Relaxed structures: I4/mmm In(101) on Cmcm YGe3(010)

5 cells of In(101) on 3 of YGe3(010), with [13-1] along [101]; the film is strained by +1.0% and −3.2% in the plane and +2.1% along its normal. The learned potential PET-MAD placed the film on the substrate, for up to three pairs of terminations. DFT then relaxed up to 6 Å on each side of the interface, with the rest of the substrate held and the rest of the film rigid, and the same atoms of each slab alone.

The interface (Ge36In25Y12), relaxed in r2SCAN+rVV10:
73
Lattice="3.8862 3.9983 0 -7.7725 3.9983 0 0 0 46.08" pbc="T T F"
Ge -2.919 1.999 6.995
Ge 0.968 1.999 6.995
Ge -4.856 3.998 7.025
Ge -0.97 3.998 7.025
Ge 2.916 3.998 7.025
Ge -2.919 5.997 6.995
Ge -2.911 2.006 9.482
Ge 0.975 2.006 9.482
Ge -4.867 3.996 9.528
Ge -0.981 3.996 9.528
Ge 2.905 3.996 9.528
Ge -2.911 6.005 9.482
Y -0.972 1.999 11.791
Y -4.858 5.997 11.791
Y -0.972 5.997 11.791
Ge -6.801 3.998 12.754
Ge -2.915 3.998 12.754
Ge 0.972 3.998 12.754
Ge -4.858 3.998 14.351
Ge -0.972 3.998 14.351
Ge 2.915 3.998 14.351
Y -2.915 1.999 15.315
Y 0.972 1.999 15.315
Y -2.915 5.997 15.315
Ge -0.972 1.999 17.602
Ge -6.801 3.998 17.557
Ge -2.915 3.998 17.557
Ge 0.972 3.998 17.557
Ge -4.858 5.997 17.602
Ge -0.972 5.997 17.602
Ge -6.801 3.998 20.026
Ge -2.915 3.998 20.026
Ge 0.972 3.998 20.026
Ge -0.972 1.999 20.071
Ge -4.858 5.997 20.071
Ge -0.972 5.997 20.071
Y -4.864 4 22.315
Y -0.971 4.01 22.313
Y 2.909 4.001 22.307
Ge -2.916 2.017 23.263
Ge 0.965 2.004 23.254
Ge -2.922 5.993 23.259
Ge -0.97 2.029 24.885
Ge -4.882 5.975 24.89
Ge -0.97 6.021 24.906
Y -6.865 3.973 25.671
Y -2.897 4.026 25.725
Y 0.995 4.029 25.702
In -3.522 2.287 28.337
In -2.692 5.9 28.349
In -0.556 3.264 28.381
In 2.802 4.135 28.401
In -5.674 5.061 28.358
In 0.207 1.482 30.998
In -5.215 3.056 30.976
In -2.158 3.852 31.013
In 0.983 4.645 31.014
In -4.453 6.256 30.997
In 0.242 1.343 33.996
In -5.198 2.942 33.996
In -2.089 3.742 33.996
In 1.02 4.542 33.996
In -4.421 6.141 33.996
In -1.585 1.898 36.675
In 1.524 2.698 36.675
In -3.916 4.297 36.675
In -0.807 5.097 36.675
In -3.139 7.496 36.675
In -3.404 2.481 39.405
In -0.295 3.28 39.405
In 2.814 4.08 39.405
In -5.735 4.88 39.405
In -2.626 5.679 39.405

The strained slab of I4/mmm In(101) alone (In25), relaxed in r2SCAN+rVV10:
25
Lattice="3.8862 3.9983 0 -7.7725 3.9983 0 0 0 24" pbc="T T F"
In -3.558 2.706 6.563
In -0.449 3.503 6.564
In 2.659 4.304 6.562
In -5.891 5.104 6.563
In -2.782 5.905 6.566
In 0 1.806 9.286
In -5.44 3.405 9.286
In -2.332 4.205 9.285
In 0.776 5.005 9.285
In -4.664 6.606 9.285
In -1.849 2.528 12.003
In 1.26 3.328 12.003
In -7.29 4.127 12.003
In -4.181 4.927 12.003
In -1.072 5.727 12.003
In -3.676 3.083 14.682
In -0.567 3.883 14.682
In 2.542 4.683 14.682
In -6.008 5.482 14.682
In -2.899 6.282 14.682
In -0.055 2.067 17.412
In -5.495 3.666 17.412
In -2.386 4.465 17.412
In 0.722 5.265 17.412
In -4.718 6.864 17.412

The interface (Ge36In25Y12), relaxed in r2SCAN+rVV10:
73
Lattice="3.8862 3.9983 0 -7.7725 3.9983 0 0 0 46.08" pbc="T T F"
Ge -2.914 1.987 6.935
Ge 0.972 1.987 6.935
Ge -2.914 5.985 6.935
Ge -4.83 4.003 6.955
Ge -0.944 4.003 6.955
Ge 2.942 4.003 6.955
Y -0.972 1.996 9.402
Y -4.859 5.995 9.402
Y -0.973 5.995 9.402
Ge -6.801 3.995 10.276
Ge -2.915 3.995 10.276
Ge 0.971 3.995 10.276
Ge -4.858 3.998 11.887
Ge -0.972 3.998 11.887
Ge 2.915 3.998 11.887
Y -2.915 1.999 12.85
Y 0.972 1.999 12.85
Y -2.915 5.997 12.85
Ge -0.972 1.999 15.138
Ge -6.801 3.998 15.092
Ge -2.915 3.998 15.092
Ge 0.972 3.998 15.092
Ge -4.858 5.997 15.138
Ge -0.972 5.997 15.138
Ge -0.972 1.999 17.607
Ge -6.801 3.998 17.561
Ge -2.915 3.998 17.561
Ge 0.972 3.998 17.561
Ge -4.858 5.997 17.607
Ge -0.972 5.997 17.607
Y -4.858 3.998 19.849
Y -0.972 3.998 19.849
Y 2.915 3.998 19.849
Ge -2.915 1.999 20.812
Ge 0.972 1.999 20.812
Ge -2.915 5.997 20.812
Ge -0.971 1.994 22.404
Ge -4.863 5.981 22.405
Ge -0.967 6.001 22.406
Y -6.817 3.975 23.332
Y -2.901 4.006 23.346
Y 0.97 3.993 23.314
Ge -2.857 1.956 25.573
Ge 0.889 2.006 25.574
Ge 2.898 3.935 25.615
Ge -0.957 4.018 25.626
Ge -2.924 5.986 25.608
Ge -4.857 3.974 25.661
In -3.787 2.722 28.072
In -6.028 5.171 28.064
In 2.461 4.391 28.23
In -0.663 3.57 28.262
In -2.984 5.963 28.295
In -2.743 4.217 30.842
In -5.075 6.606 30.802
In -0.401 1.852 30.854
In -5.847 3.477 30.87
In 0.373 5.071 30.885
In 0.215 0.704 33.747
In -2.117 3.103 33.747
In 0.992 3.903 33.747
In -4.449 5.502 33.747
In -1.34 6.302 33.747
In -1.612 1.26 36.426
In 1.497 2.059 36.426
In -3.944 3.659 36.426
In -0.835 4.458 36.426
In -3.167 6.857 36.426
In -3.431 1.842 39.155
In -0.322 2.642 39.155
In 2.786 3.441 39.155
In -5.763 4.241 39.155
In -2.654 5.041 39.155

The interface (Ge36In25Y12), relaxed in r2SCAN+rVV10:
73
Lattice="3.8862 3.9983 0 -7.7725 3.9983 0 0 0 46.08" pbc="T T F"
Y -4.86 4.001 6.977
Y -0.974 4.001 6.977
Y 2.912 4.001 6.977
Ge -2.916 2 7.494
Ge 0.97 2 7.494
Ge -2.916 5.998 7.494
Ge -0.97 1.999 9.21
Ge -4.857 5.997 9.21
Ge -0.97 5.997 9.21
Y -6.8 3.997 10.195
Y -2.914 3.997 10.195
Y 0.972 3.997 10.195
Ge -2.915 1.999 12.412
Ge 0.972 1.999 12.412
Ge -2.915 5.997 12.412
Ge -4.858 3.998 12.457
Ge -0.972 3.998 12.457
Ge 2.915 3.998 12.457
Ge -2.915 1.999 14.88
Ge 0.972 1.999 14.88
Ge -4.858 3.998 14.926
Ge -0.972 3.998 14.926
Ge 2.915 3.998 14.926
Ge -2.915 5.997 14.88
Y -0.972 1.999 17.168
Y -4.858 5.997 17.168
Y -0.972 5.997 17.168
Ge -6.801 3.998 18.131
Ge -2.915 3.998 18.131
Ge 0.972 3.998 18.131
Ge -4.858 3.998 19.728
Ge -0.972 3.998 19.728
Ge 2.915 3.998 19.728
Y -2.915 1.999 20.692
Y 0.972 1.999 20.692
Y -2.915 5.997 20.692
Ge -2.936 4.011 22.928
Ge 0.979 3.982 22.921
Ge -0.979 2.018 22.986
Ge -6.807 3.998 22.978
Ge -4.864 6.002 22.99
Ge -0.97 5.976 22.989
Ge -2.873 3.97 25.426
Ge 0.972 4.034 25.422
Ge -0.944 2.008 25.496
Ge -6.781 3.996 25.489
Ge -4.835 6.003 25.496
Ge -0.94 5.993 25.499
In 1.704 3.128 28.183
In -3.741 4.755 28.202
In -1.411 2.334 28.315
In -0.632 5.565 28.323
In -6.85 3.955 28.383
In -1.003 0.669 31.009
In -3.334 3.094 31.01
In -0.202 3.856 31.001
In -5.647 5.492 31.005
In -2.534 6.253 31.018
In -2.7 1.421 33.81
In 0.409 2.22 33.81
In -5.031 3.82 33.81
In -1.922 4.619 33.81
In -4.254 7.018 33.81
In -1.418 2.776 36.49
In 1.691 3.575 36.49
In -6.858 4.375 36.49
In -3.749 5.175 36.49
In -0.64 5.974 36.49
In -0.905 0.959 39.219
In -3.237 3.358 39.219
In -0.128 4.158 39.219
In -5.568 5.757 39.219
In -2.459 6.557 39.219
